Relaxed point defects in KTlGa2S4 (C2/c)

Each is one defect in a periodic cell, named by the atoms that it adds and removes. Nearby atoms may have rearranged, and its site needn't be the most stable one. Unless it was free, the lattice is the bulk crystal's, which may come from another functional.

One S vacancy (Ga16K8S31Tl8, charge +2), relaxed in r2SCAN+rVV10:
63
Lattice="0 -10.3241 0 -10.3246 0 0.0178 2.6014 0 -14.7201" pbc="T T T"
S -3.209 -8.312 -13.665
S -0.448 -6.011 -13.679
S 2.327 -3.565 -13.563
S -5.781 -0.697 -13.608
K 1.98 -8.473 -13.201
Tl -5.543 -5.977 -13.221
K -3.426 -3.045 -13.169
Tl -0.846 -0.368 -13.152
Ga 0.417 -4.221 -12.738
Ga -4.532 -9.609 -12.324
Ga -1.923 -7.057 -12.24
Ga -7.042 -1.964 -12.185
S -0.774 -3.183 -11.243
S -5.926 -8.308 -11.069
S -0.494 -8.323 -11.001
S -3.208 -5.637 -11.024
S -3.216 -0.617 -11.034
S 1.946 -0.606 -11.035
S -5.649 -3.194 -10.827
Ga 0.613 -1.967 -9.869
Ga -4.501 -7.053 -9.818
Ga -1.89 -9.619 -9.741
Ga -6.845 -4.223 -9.327
K -8.399 -8.47 -8.868
K -3.011 -3.056 -8.908
Tl -5.577 -0.372 -8.938
Tl -0.862 -5.975 -8.848
S -8.745 -3.554 -8.485
S -3.217 -8.319 -8.405
S -5.981 -6.014 -8.384
S -0.668 -0.721 -8.448
S -4.636 -2.031 -6.376
S -7.118 -9.714 -6.283
S 0.665 -7.1 -6.346
S -1.945 -4.526 -6.332
K 0.726 -1.907 -5.789
K -4.53 -7.129 -5.728
Tl -1.895 -9.661 -5.608
Tl -7.1 -4.518 -5.525
Ga -0.617 -5.813 -4.985
Ga -3.269 -3.224 -4.995
Ga -8.396 -8.381 -4.935
Ga -5.811 -0.701 -4.946
S -1.872 -1.937 -3.756
S -4.521 -9.662 -3.67
S -1.995 -7.094 -3.699
S -4.509 -4.607 -3.68
S 0.649 -4.443 -3.683
S -9.671 -9.751 -3.647
S -7.038 -7.107 -3.64
S -7.152 -1.936 -3.579
Ga -0.636 -8.37 -2.404
Ga -8.413 -5.815 -2.362
Ga -5.748 -3.233 -2.358
Ga -3.222 -0.7 -2.402
Tl -1.922 -4.525 -1.81
Tl -7.123 -9.67 -1.725
K -4.504 -7.121 -1.616
K -9.755 -1.915 -1.545
S -1.932 -9.695 -1.065
S -9.711 -7.076 -0.988
S -7.069 -4.539 -1.019
S -4.38 -2.047 -0.969

One S vacancy (Ga16K8S31Tl8, charge -2), relaxed in r2SCAN+rVV10:
63
Lattice="0 -10.3241 0 -10.3246 0 0.0178 2.6014 0 -14.7201" pbc="T T T"
S 2.067 -3.466 -13.881
S -5.612 -0.764 -13.762
S -3.136 -8.395 -13.701
S -0.616 -5.865 -13.62
K 1.92 -8.359 -13.139
K -3.263 -3.184 -13.059
Tl -6.039 -5.461 -13.006
Tl -0.459 -0.72 -12.929
Ga -4.456 -9.723 -12.407
Ga 0.709 -4.463 -12.372
Ga -7.611 -1.515 -12.374
Ga -1.914 -7.145 -12.251
S -5.897 -8.484 -11.117
S -0.433 -3.036 -11.057
S -3.18 -0.716 -11.054
S -0.538 -8.45 -10.969
S -8.364 -5.88 -11.028
S -3.227 -5.752 -11.029
S -6.003 -3.027 -10.994
Ga -4.545 -7.164 -9.82
Ga -1.948 -9.71 -9.671
Ga -7.139 -4.46 -9.679
Ga 1.196 -1.545 -9.689
Tl -0.422 -5.499 -9.081
Tl -6.012 -0.723 -9.14
K -3.174 -3.166 -9.021
K -8.38 -8.382 -8.929
S -3.287 -8.401 -8.382
S -5.823 -5.878 -8.434
S -0.766 -0.734 -8.315
S -8.513 -3.467 -8.182
S -7.056 -9.645 -6.288
S 0.696 -7.084 -6.334
S -1.913 -4.502 -6.316
S -4.454 -1.898 -6.342
Tl -2.004 -9.774 -5.796
K -4.524 -7.123 -5.786
K 0.638 -1.944 -5.769
Tl -7.172 -4.635 -5.728
Ga -0.628 -5.828 -4.971
Ga -3.224 -3.223 -4.952
Ga -5.771 -0.659 -4.956
Ga -8.379 -8.388 -4.921
S 0.647 -9.78 -3.709
S -1.995 -7.12 -3.712
S -4.526 -4.614 -3.726
S -7.144 -1.949 -3.693
S -4.518 -9.635 -3.626
S -7.007 -7.128 -3.624
S 0.643 -4.478 -3.649
S -1.848 -1.96 -3.649
Ga -0.629 -8.397 -2.437
Ga -8.387 -5.843 -2.353
Ga -5.78 -3.241 -2.421
Ga -3.228 -0.678 -2.363
K -4.467 -7.107 -1.564
Tl -2.026 -4.471 -1.598
K -9.612 -1.958 -1.568
Tl -7.16 -9.63 -1.535
S -1.924 -9.668 -1.052
S -9.631 -7.185 -1.001
S -7.076 -4.516 -1.037
S -4.443 -2.043 -1.003

One S vacancy (Ga16K8S31Tl8, charge +1, atomic moments summing to 0.6 μB), relaxed in r2SCAN+rVV10:
63
Lattice="0 -10.3241 0 -10.3246 0 0.0178 2.6014 0 -14.7201" pbc="T T T"
S -0.635 -5.83 -13.756
S -3.249 -8.281 -13.669
S -5.7 -0.774 -13.621
S -7.893 -3.706 -13.471
K 1.81 -8.198 -13.183
Tl -5.521 -5.981 -13.196
Ga 0.174 -3.753 -13.08
K -3.3 -3.147 -13.121
Tl -0.651 -0.613 -13.116
Ga -4.51 -9.638 -12.349
Ga -1.931 -6.993 -12.295
Ga -7.015 -2.034 -12.231
S -5.933 -8.354 -11.094
S -3.149 -0.622 -11.072
S 1.932 -0.64 -11.131
S -0.514 -8.266 -11.031
S -3.218 -5.662 -10.95
S -0.638 -3.426 -10.952
S -5.59 -3.138 -10.773
Ga -1.874 -9.592 -9.771
Ga -4.53 -7.098 -9.808
Ga 0.666 -1.974 -9.83
Ga -6.786 -4.189 -9.293
Tl -0.716 -5.832 -8.973
Tl -5.559 -0.366 -8.973
K -8.445 -8.534 -8.894
K -2.946 -2.968 -8.886
S -3.261 -8.387 -8.405
S -6.055 -6.069 -8.404
S -0.585 -0.622 -8.448
S -8.575 -3.39 -8.328
S -4.665 -2.09 -6.378
S -7.156 -9.736 -6.304
S 0.572 -7.206 -6.323
S -1.996 -4.593 -6.315
K -4.498 -7.084 -5.75
K 0.655 -1.907 -5.746
Tl -1.809 -9.559 -5.64
Tl -7.087 -4.505 -5.531
Ga -0.644 -5.851 -4.962
Ga -3.28 -3.247 -4.98
Ga -5.829 -0.71 -4.984
Ga -8.408 -8.418 -4.922
S -4.524 -9.653 -3.747
S -7.037 -7.123 -3.673
S 0.633 -4.475 -3.695
S -1.895 -1.949 -3.742
S -9.67 -9.791 -3.608
S -2.002 -7.101 -3.618
S -4.511 -4.615 -3.635
S -7.195 -1.949 -3.641
Ga -0.62 -8.399 -2.363
Ga -8.412 -5.844 -2.383
Ga -5.802 -3.222 -2.386
Ga -3.251 -0.671 -2.431
Tl -7.09 -9.731 -1.689
Tl -1.985 -4.493 -1.741
K -4.54 -7.16 -1.602
K -9.733 -2.011 -1.477
S -1.948 -9.713 -1.05
S -9.639 -7.138 -0.974
S -7.114 -4.521 -1.045
S -4.534 -1.923 -1.029

One S vacancy (Ga16K8S31Tl8, charge -1, atomic moments summing to 0.6 μB), loosely relaxed in r2SCAN+rVV10:
63
Lattice="0 -10.3241 0 -10.3246 0 0.0178 2.6014 0 -14.7201" pbc="T T T"
S 2.001 -3.341 -13.753
S -3.107 -8.507 -13.699
S -0.611 -5.888 -13.671
S -5.843 -0.637 -13.644
K 1.997 -8.458 -13.144
K -3.288 -3.208 -13.078
Tl -6.043 -5.519 -13.018
Tl -0.64 -0.644 -12.99
Ga -4.509 -9.697 -12.351
Ga 0.651 -4.504 -12.365
Ga -1.917 -7.154 -12.305
Ga -7.538 -1.673 -12.148
S -5.888 -8.425 -11.05
S -3.221 -5.774 -11.069
S -0.613 -3.15 -11.076
S -0.527 -8.424 -11.016
S 1.951 -5.884 -11.042
S -5.889 -3.092 -10.999
S -3.211 -0.71 -11.007
Ga 1.029 -1.749 -9.937
Ga -4.497 -7.14 -9.775
Ga -1.899 -9.681 -9.701
Ga -7.105 -4.485 -9.699
Tl -0.449 -5.589 -9.076
Tl -5.809 -0.671 -9.098
K -3.208 -3.278 -8.992
K -8.419 -8.467 -8.919
S -3.237 -8.414 -8.367
S -5.771 -5.83 -8.41
S -0.54 -0.632 -8.434
S -8.467 -3.35 -8.303
S 0.717 -7.058 -6.351
S -4.45 -1.89 -6.358
S -7.039 -9.628 -6.284
S -1.893 -4.483 -6.297
K -4.519 -7.114 -5.775
K 0.638 -1.95 -5.799
Tl -1.96 -9.759 -5.728
Tl -7.168 -4.59 -5.712
Ga -0.604 -5.822 -4.969
Ga -3.223 -3.206 -4.951
Ga -5.764 -0.657 -4.958
Ga -8.379 -8.368 -4.931
S 0.646 -9.765 -3.713
S -1.991 -7.111 -3.724
S -4.517 -4.597 -3.712
S -7.15 -1.936 -3.701
S -4.505 -9.628 -3.638
S -7.005 -7.116 -3.619
S -9.676 -4.459 -3.628
S -1.844 -1.951 -3.642
Ga -0.627 -8.377 -2.431
Ga -8.393 -5.831 -2.356
Ga -5.783 -3.214 -2.421
Ga -3.234 -0.675 -2.362
Tl -7.221 -9.603 -1.564
K -4.474 -7.119 -1.576
Tl -2.008 -4.449 -1.616
K -9.615 -1.964 -1.539
S -1.926 -9.662 -1.058
S -9.641 -7.159 -0.991
S -7.077 -4.504 -1.047
S -4.465 -2.011 -0.987

One Ga vacancy (Ga15K8S32Tl8, charge -3), loosely relaxed in r2SCAN+rVV10:
63
Lattice="0 -10.3241 0 -10.3246 0 0.0178 2.6014 0 -14.7201" pbc="T T T"
S -3.173 -8.387 -13.708
S -0.593 -5.872 -13.663
S 2.009 -3.229 -13.713
S -5.793 -0.668 -13.645
K 1.93 -8.415 -13.134
Tl -5.808 -5.791 -13.062
K -3.26 -3.189 -13.149
Tl -0.674 -0.595 -13.073
Ga 0.697 -4.508 -12.359
Ga -4.476 -9.661 -12.347
Ga -1.929 -7.121 -12.283
Ga -7.081 -1.942 -12.259
S -0.695 -3.18 -11.161
S -5.858 -8.382 -11.075
S -3.235 -5.727 -11.059
S -3.163 -0.705 -11.099
S -0.561 -8.373 -10.955
S -8.366 -5.878 -11.032
S -5.728 -3.26 -11.003
S -8.364 -0.573 -10.983
Ga -4.487 -7.118 -9.775
Ga 0.657 -1.972 -9.786
Ga -1.957 -9.678 -9.723
Ga -7.112 -4.508 -9.711
K -3.181 -3.213 -8.957
K -8.334 -8.392 -8.848
Tl -0.587 -5.748 -8.811
Tl -5.732 -0.582 -8.734
S -3.265 -8.417 -8.362
S -5.792 -5.84 -8.409
S -8.459 -3.284 -8.356
S -0.698 -0.743 -8.419
S 0.58 -7.021 -6.466
S -6.988 -9.752 -6.441
S -4.446 -2.004 -6.368
S -1.951 -4.474 -6.286
K -4.662 -7.268 -5.71
K 0.823 -1.79 -5.736
Tl -1.428 -9.368 -5.607
Tl -7.42 -5.047 -5.573
Ga -5.764 -0.671 -5.089
Ga -0.609 -5.821 -5.025
Ga -3.238 -3.207 -4.921
S -4.492 -9.674 -3.717
S -1.983 -7.067 -3.687
S -4.508 -4.608 -3.657
S 0.633 -4.462 -3.669
S -7.106 -1.94 -3.73
S 0.617 -9.773 -3.563
S -1.831 -1.958 -3.646
S -7.004 -7.075 -3.521
Ga -0.61 -8.397 -2.382
Ga -5.798 -3.204 -2.415
Ga -3.22 -0.655 -2.402
Ga -8.368 -5.836 -2.339
Tl -7.302 -9.474 -2.032
Tl -1.974 -4.467 -1.762
K -4.479 -7.177 -1.612
K -9.576 -1.955 -1.601
S -2.08 -9.558 -1.011
S -7.2 -4.342 -0.998
S -4.43 -2.013 -1.003
S -9.78 -7 -0.941

One Ga vacancy (Ga15K8S32Tl8, charge -2, atomic moments summing to 0.7 μB), loosely relaxed in r2SCAN+rVV10:
63
Lattice="0 -10.3241 0 -10.3246 0 0.0178 2.6014 0 -14.7201" pbc="T T T"
S -3.151 -8.388 -13.69
S -0.602 -5.875 -13.677
S 2.034 -3.243 -13.715
S -5.787 -0.687 -13.637
K -3.274 -3.226 -13.159
K 1.922 -8.447 -13.112
Tl -5.82 -5.773 -13.005
Tl -0.664 -0.597 -13.045
Ga 0.699 -4.516 -12.38
Ga -4.468 -9.669 -12.345
Ga -1.914 -7.108 -12.264
Ga -7.081 -1.955 -12.241
S -0.696 -3.177 -11.193
S -5.851 -8.384 -11.085
S -8.362 -5.885 -11.051
S -3.146 -0.719 -11.117
S -3.228 -5.73 -11.034
S -5.722 -3.254 -10.974
S -8.362 -0.587 -10.967
S -0.554 -8.376 -10.945
Ga -4.495 -7.119 -9.768
Ga 0.648 -1.989 -9.792
Ga -1.945 -9.696 -9.73
Ga -7.108 -4.526 -9.713
K -3.183 -3.187 -8.957
K -8.32 -8.384 -8.867
Tl -0.557 -5.692 -8.905
Tl -5.695 -0.52 -8.747
S -3.281 -8.454 -8.371
S -5.819 -5.869 -8.393
S -8.491 -3.332 -8.361
S -0.699 -0.764 -8.419
S 0.573 -6.976 -6.487
S -7.013 -9.739 -6.413
S -1.945 -4.462 -6.331
S -4.503 -2.009 -6.341
K 0.879 -1.707 -5.761
Tl -1.244 -9.213 -5.739
K -4.731 -7.325 -5.73
Tl -7.498 -5.128 -5.648
Ga -5.796 -0.661 -5.056
Ga -0.638 -5.784 -5.031
Ga -3.222 -3.211 -4.951
S -4.525 -9.653 -3.661
S -2.018 -7.074 -3.725
S -4.521 -4.637 -3.708
S 0.632 -4.427 -3.688
S -7.138 -1.927 -3.661
S -1.812 -1.918 -3.699
S -9.417 -9.405 -3.521
S -7.361 -7.353 -3.504
Ga -0.617 -8.282 -2.35
Ga -5.784 -3.249 -2.443
Ga -3.205 -0.671 -2.422
Ga -8.49 -5.844 -2.298
Tl -6.942 -9.826 -1.738
Tl -1.971 -4.471 -1.735
K -4.592 -7.083 -1.627
K -9.68 -1.831 -1.614
S -1.935 -9.656 -1.066
S -7.093 -4.512 -1.048
S -4.433 -2.028 -1.026
S -9.975 -6.817 -0.862

One Tl vacancy (Ga16K8S32Tl7, charge -1), loosely relaxed in r2SCAN+rVV10:
63
Lattice="0 -10.3241 0 -10.3246 0 0.0178 2.6014 0 -14.7201" pbc="T T T"
S -3.088 -8.486 -13.713
S -0.617 -5.829 -13.67
S 1.853 -3.109 -13.726
S -5.787 -0.664 -13.655
K 2.064 -8.257 -13.126
K -3.365 -3.365 -13.113
Tl -0.628 -0.641 -13.021
Ga 0.673 -4.477 -12.352
Ga -4.455 -9.67 -12.341
Ga -1.918 -7.131 -12.305
Ga -7.12 -1.938 -12.296
S -5.827 -8.41 -11.052
S -0.72 -3.21 -11.055
S -0.546 -8.399 -10.991
S -3.179 -5.76 -11.022
S 1.926 -5.839 -11.05
S -5.751 -3.193 -11.004
S -3.195 -0.726 -11.025
S 1.941 -0.546 -11.017
Ga -4.491 -7.112 -9.782
Ga -7.105 -4.5 -9.758
Ga 0.664 -1.95 -9.761
Ga -1.943 -9.669 -9.716
Tl -0.604 -5.78 -9.121
Tl -5.777 -0.629 -9.112
K -8.32 -8.34 -8.952
K -3.226 -3.248 -8.96
S -5.805 -5.823 -8.414
S -0.646 -0.676 -8.385
S -3.229 -8.391 -8.349
S -8.395 -3.233 -8.348
S 0.683 -7.092 -6.357
S -7.061 -9.636 -6.312
S -1.911 -4.469 -6.327
S -4.444 -1.904 -6.338
K -4.544 -7.097 -5.781
K 0.615 -1.938 -5.775
Tl -1.968 -9.709 -5.659
Tl -7.116 -4.536 -5.669
Ga -0.627 -5.818 -5.01
Ga -5.769 -0.648 -4.988
Ga -8.387 -8.379 -4.941
Ga -3.212 -3.208 -4.938
S 0.648 -9.748 -3.684
S -4.519 -9.61 -3.657
S -2.001 -7.107 -3.735
S -4.508 -4.577 -3.675
S 0.648 -4.452 -3.714
S -7.151 -1.935 -3.725
S -7.024 -7.105 -3.645
S -1.866 -1.948 -3.604
Ga -0.625 -8.353 -2.405
Ga -8.404 -5.811 -2.378
Ga -5.815 -3.222 -2.394
Ga -3.255 -0.656 -2.34
Tl -7.081 -9.688 -1.659
Tl -1.866 -4.578 -1.669
K -4.508 -7.071 -1.566
K -9.617 -1.967 -1.558
S -1.95 -9.627 -1.042
S -9.704 -7.053 -1.011
S -7.132 -4.491 -1.045
S -4.578 -1.92 -0.988

One interstitial S atom (Ga16K8S33Tl8, charge -2), loosely relaxed in r2SCAN+rVV10:
65
Lattice="0 -10.3241 0 -10.3246 0 0.0178 2.6014 0 -14.7201" pbc="T T T"
S 1.982 -0.542 -14.404
S -3.152 -8.451 -13.659
S 2.294 -3.826 -13.715
S -0.617 -5.844 -13.611
S -5.138 -1.093 -13.599
Tl -0.498 -0.624 -13.171
K 1.879 -8.172 -13.105
K -3.005 -3.297 -13.038
Tl -5.79 -5.734 -12.921
Ga -7.272 -1.749 -12.814
Ga -4.321 -9.814 -12.252
Ga -1.913 -7.161 -12.282
Ga 0.791 -4.636 -12.259
S -5.81 -3.217 -11.064
S -5.776 -8.519 -11.025
S -0.532 -8.396 -10.983
S -3.185 -5.779 -11.015
S -0.551 -3.269 -11.027
S -8.297 -0.633 -11.01
S -8.356 -5.975 -10.818
S -3.144 -0.748 -10.764
Ga -4.452 -7.186 -9.745
Ga -7.036 -4.489 -9.701
Ga 0.779 -1.963 -9.724
Ga -1.846 -9.666 -9.619
Tl -5.913 -0.855 -9.173
Tl -0.641 -5.843 -9.046
K -3.317 -3.361 -8.963
K -8.344 -8.504 -8.947
S -5.727 -5.856 -8.386
S -3.071 -8.271 -8.282
S -8.324 -3.248 -8.264
S -0.452 -0.602 -8.335
S 0.721 -7.023 -6.374
S -4.421 -1.838 -6.364
S -7.241 -9.672 -6.304
S -1.821 -4.247 -6.319
K -4.651 -7.117 -5.755
Tl -7.22 -4.626 -5.673
K 0.584 -1.885 -5.72
Tl -2.083 -9.769 -5.637
Ga -0.643 -5.748 -5.073
Ga -5.851 -0.646 -5.059
Ga -8.506 -8.396 -4.887
Ga -3.208 -3.097 -4.9
S -2.063 -7.004 -3.889
S -4.659 -9.578 -3.769
S -7.199 -1.959 -3.792
S -4.532 -4.53 -3.744
S 0.621 -4.425 -3.708
S 0.507 -9.709 -3.598
S -7.116 -7.116 -3.619
S -1.911 -1.851 -3.492
Ga -5.822 -3.179 -2.46
Ga -0.82 -8.264 -2.433
Ga -8.474 -5.808 -2.365
Ga -3.358 -0.498 -2.358
K -4.74 -6.862 -1.569
Tl -1.883 -4.548 -1.587
K -9.438 -2.148 -1.599
Tl -7.137 -9.779 -1.481
S -2.569 -9.033 -1.214
S -7.102 -4.498 -1.071
S -9.859 -6.987 -1.023
S -4.677 -1.818 -1.048

One interstitial S atom (Ga16K8S33Tl8, charge -1, atomic moments summing to 0.7 μB), relaxed in r2SCAN+rVV10:
65
Lattice="0 -10.3241 0 -10.3246 0 0.0178 2.6014 0 -14.7201" pbc="T T T"
S -7.649 -0.14 -14.403
S -3.083 -8.507 -13.68
S 1.947 -3.402 -13.679
S -0.663 -5.778 -13.589
S -5.133 -1.124 -13.552
Tl -0.203 -0.758 -13.184
K 1.72 -7.976 -13.113
K -2.971 -3.321 -13.071
Tl -5.837 -5.691 -12.959
Ga -7.125 -1.817 -12.547
Ga -1.936 -7.157 -12.288
Ga -4.287 -9.783 -12.243
Ga 0.678 -4.54 -12.195
S -5.808 -8.488 -11.117
S -3.261 -5.78 -11.062
S -5.797 -3.227 -11.058
S -0.54 -8.374 -10.978
S -8.323 -0.583 -11.018
S -8.381 -5.883 -10.856
S -0.644 -3.234 -10.896
S -3.084 -0.763 -10.841
Ga -4.503 -7.193 -9.774
Ga -7.065 -4.464 -9.676
Ga 0.764 -1.928 -9.686
Ga -1.849 -9.666 -9.643
Tl -5.833 -0.739 -9.111
Tl -0.746 -5.923 -9.013
K -3.319 -3.351 -8.954
K -8.315 -8.427 -8.943
S -5.767 -5.864 -8.405
S -3.153 -8.322 -8.325
S -8.26 -3.152 -8.255
S -0.436 -0.531 -8.322
S 0.677 -7.083 -6.404
S -4.455 -1.863 -6.362
S -7.177 -9.698 -6.3
S -1.855 -4.346 -6.346
K -4.667 -7.178 -5.778
Tl -7.193 -4.615 -5.658
K 0.607 -1.913 -5.731
Tl -2.087 -9.778 -5.65
Ga -0.654 -5.812 -5.076
Ga -3.231 -3.167 -4.953
Ga -5.841 -0.671 -4.989
Ga -8.483 -8.414 -4.933
S -2.087 -7.042 -3.853
S -4.536 -4.597 -3.76
S 0.616 -4.461 -3.762
S 0.511 -9.74 -3.672
S -4.64 -9.605 -3.7
S -7.108 -7.132 -3.656
S -7.191 -1.973 -3.731
S -1.894 -1.908 -3.579
Ga -0.788 -8.296 -2.477
Ga -5.801 -3.221 -2.452
Ga -8.464 -5.813 -2.417
Ga -3.361 -0.602 -2.397
Tl -2.078 -4.453 -1.691
K -4.664 -7.088 -1.596
K -9.451 -2.282 -1.605
Tl -7.723 -9.468 -1.299
S -2.35 -9.303 -1.151
S -9.835 -7.001 -1.061
S -7.078 -4.56 -1.083
S -4.504 -2.01 -1.027

One interstitial K atom (Ga16K9S32Tl8, charge +1), loosely relaxed in r2SCAN+rVV10:
65
Lattice="0 -10.3241 0 -10.3246 0 0.0178 2.6014 0 -14.7201" pbc="T T T"
K 0.386 -2.105 -14.483
S -3.291 -8.214 -13.597
S -0.536 -5.872 -13.632
S -7.767 -3.735 -13.614
S -5.71 -0.693 -13.644
K 1.95 -8.365 -13.119
K -3.295 -3.17 -13.101
Tl -1.235 -10.195 -13.036
Tl -5.64 -5.917 -12.93
Ga -4.563 -9.615 -12.264
Ga 0.882 -4.647 -12.307
Ga -6.93 -2.06 -12.262
Ga -1.942 -6.952 -12.187
S -0.573 -3.186 -11.345
S 1.954 -0.64 -11.261
S -3.217 -0.645 -11.013
S -5.897 -8.378 -10.944
S -0.605 -8.297 -10.921
S -8.303 -5.963 -10.873
S -3.212 -5.659 -10.87
S -5.619 -3.218 -10.832
Ga 0.684 -1.943 -9.917
Ga -4.504 -7.101 -9.651
Ga -1.963 -9.622 -9.649
Ga -7.055 -4.51 -9.638
Tl -0.442 -5.6 -8.993
Tl -5.821 -0.666 -8.993
K -8.456 -8.552 -8.931
K -3.026 -3.119 -8.918
S -0.604 -0.698 -8.484
S -8.448 -3.204 -8.404
S -3.276 -8.427 -8.266
S -5.814 -5.839 -8.285
S -7.062 -9.591 -6.351
S 0.728 -7.026 -6.39
S -1.863 -4.393 -6.27
S -4.328 -1.817 -6.316
K 0.581 -1.933 -5.787
Tl -2.022 -9.784 -5.686
K -4.443 -6.955 -5.737
Tl -7.144 -4.547 -5.674
Ga -8.375 -8.345 -4.969
Ga -0.586 -5.799 -5.025
Ga -5.765 -0.596 -5.048
Ga -3.167 -3.148 -4.864
S -4.543 -9.49 -3.755
S -7.156 -1.912 -3.833
S -9.636 -9.747 -3.688
S -7.007 -7.065 -3.668
S -1.953 -7.089 -3.74
S -4.473 -4.522 -3.632
S -9.663 -4.449 -3.644
S -1.88 -1.912 -3.439
Ga -5.831 -3.152 -2.463
Ga -0.59 -8.38 -2.447
Ga -8.358 -5.809 -2.357
Ga -3.348 -0.514 -2.421
Tl -7.102 -9.606 -1.737
Tl -1.642 -4.878 -1.742
K -4.529 -7.01 -1.568
K -9.399 -2.021 -1.611
S -2.018 -9.53 -1.068
S -4.846 -1.628 -1.07
S -9.683 -7.08 -1.003
S -7.073 -4.457 -1.048

One interstitial Ga atom (Ga17K8S32Tl8, charge +3), loosely relaxed in r2SCAN+rVV10:
65
Lattice="0 -10.3241 0 -10.3246 0 0.0178 2.6014 0 -14.7201" pbc="T T T"
Ga 1.565 -0.821 -13.769
S -6.072 -0.552 -13.756
S -3.254 -8.346 -13.694
S -0.743 -5.744 -13.658
S 1.98 -3.093 -13.749
K 1.695 -7.843 -13.179
K -3.154 -3.416 -13.173
Tl -1.301 -0.282 -13.101
Tl -5.653 -5.873 -13.028
Ga -4.694 -9.528 -12.354
Ga 0.514 -4.39 -12.328
Ga -1.995 -7.054 -12.242
Ga -6.848 -2.024 -12.181
S 1.877 -0.513 -11.414
S -3.366 -0.659 -11.192
S -6.037 -8.255 -11.104
S 1.883 -5.66 -11.077
S -0.809 -3.054 -11.135
S -0.635 -8.396 -11.02
S -5.563 -3.32 -11.016
S -3.246 -5.744 -10.906
Ga 0.585 -1.822 -9.891
Ga -2.073 -9.659 -9.771
Ga -4.62 -7.115 -9.707
Ga -7.105 -4.424 -9.708
Tl -0.625 -5.807 -8.997
K -8.391 -8.393 -8.913
K -3.116 -3.187 -8.874
Tl -5.718 -0.592 -8.817
S -8.259 -2.876 -8.523
S -0.679 -0.591 -8.486
S -3.429 -8.523 -8.377
S -5.944 -5.837 -8.364
S -6.907 -9.619 -6.287
S 0.546 -7.285 -6.344
S -1.913 -4.633 -6.267
S -4.294 -1.825 -6.319
K 0.626 -2.049 -5.832
K -4.427 -7.107 -5.744
Tl -1.863 -9.691 -5.617
Tl -7.062 -4.528 -5.634
Ga -8.353 -8.437 -4.981
Ga -0.625 -5.964 -4.925
Ga -3.14 -3.233 -4.948
Ga -5.635 -0.624 -4.932
S -7.035 -1.959 -3.752
S -9.555 -9.876 -3.655
S -6.985 -7.127 -3.73
S -9.656 -4.574 -3.677
S -4.457 -4.603 -3.708
S -1.761 -2.021 -3.579
S -4.392 -9.637 -3.508
S -1.918 -7.23 -3.484
Ga -0.373 -8.45 -2.373
Ga -8.334 -5.886 -2.391
Ga -5.736 -3.247 -2.415
Ga -3.199 -0.82 -2.332
Tl -7.038 -9.688 -1.768
Tl -1.912 -4.579 -1.765
K -9.372 -2.182 -1.735
K -4.629 -6.969 -1.59
S -7.077 -4.516 -1.072
S -1.729 -9.866 -0.86
S -9.433 -7.262 -0.934
S -4.45 -2.058 -0.935

One interstitial Ga atom (Ga17K8S32Tl8, charge +1), loosely relaxed in r2SCAN+rVV10:
65
Lattice="0 -10.3241 0 -10.3246 0 0.0178 2.6014 0 -14.7201" pbc="T T T"
Ga 1.438 -1.071 -13.95
S -3.232 -8.374 -13.678
S -0.657 -5.83 -13.635
S 2.254 -3.517 -13.629
S -5.706 -0.829 -13.637
K 1.786 -8.174 -13.181
K -3.191 -3.327 -13.143
Tl -1.218 -0.296 -13.058
Tl -5.716 -5.868 -12.975
Ga -4.566 -9.655 -12.322
Ga 0.679 -4.558 -12.296
Ga -1.966 -7.086 -12.237
Ga -6.863 -2.131 -12.15
S -0.691 -3.167 -11.179
S -8.314 -0.674 -11.15
S -5.932 -8.37 -11.084
S -0.586 -8.41 -11.006
S 1.921 -5.91 -10.977
S -3.258 -0.698 -11.033
S -3.224 -5.762 -10.917
S -5.601 -3.355 -10.821
Ga 0.674 -1.962 -9.835
Ga -1.954 -9.668 -9.705
Ga -4.552 -7.159 -9.704
Ga -7.121 -4.574 -9.638
K -8.406 -8.484 -8.952
Tl -0.547 -5.731 -9.01
Tl -5.736 -0.606 -8.953
K -3.06 -3.164 -8.923
S -8.44 -3.245 -8.367
S -0.618 -0.685 -8.449
S -3.326 -8.502 -8.333
S -5.918 -5.974 -8.32
S 0.668 -7.093 -6.399
S -4.425 -1.883 -6.366
S -7.127 -9.703 -6.325
S -1.842 -4.386 -6.326
K -4.476 -7.042 -5.754
K 0.668 -1.892 -5.771
Tl -1.916 -9.664 -5.652
Tl -7.068 -4.482 -5.641
Ga -8.402 -8.373 -4.978
Ga -0.584 -5.779 -5.044
Ga -5.763 -0.645 -5.011
Ga -3.166 -3.142 -4.943
S -1.975 -7 -3.756
S -4.539 -9.566 -3.733
S -7.01 -7.1 -3.7
S -4.444 -4.545 -3.691
S -9.633 -4.443 -3.698
S -7.102 -1.932 -3.709
S -9.677 -9.718 -3.627
S -1.82 -1.88 -3.583
Ga -0.64 -8.277 -2.442
Ga -8.365 -5.813 -2.404
Ga -5.73 -3.189 -2.404
Ga -3.267 -0.569 -2.41
Tl -7.105 -9.617 -1.751
Tl -1.885 -4.527 -1.746
K -4.549 -7.009 -1.611
K -9.426 -2.098 -1.646
S -2.211 -9.301 -1.145
S -7.046 -4.504 -1.069
S -9.652 -7.065 -1.002
S -4.489 -1.885 -0.994
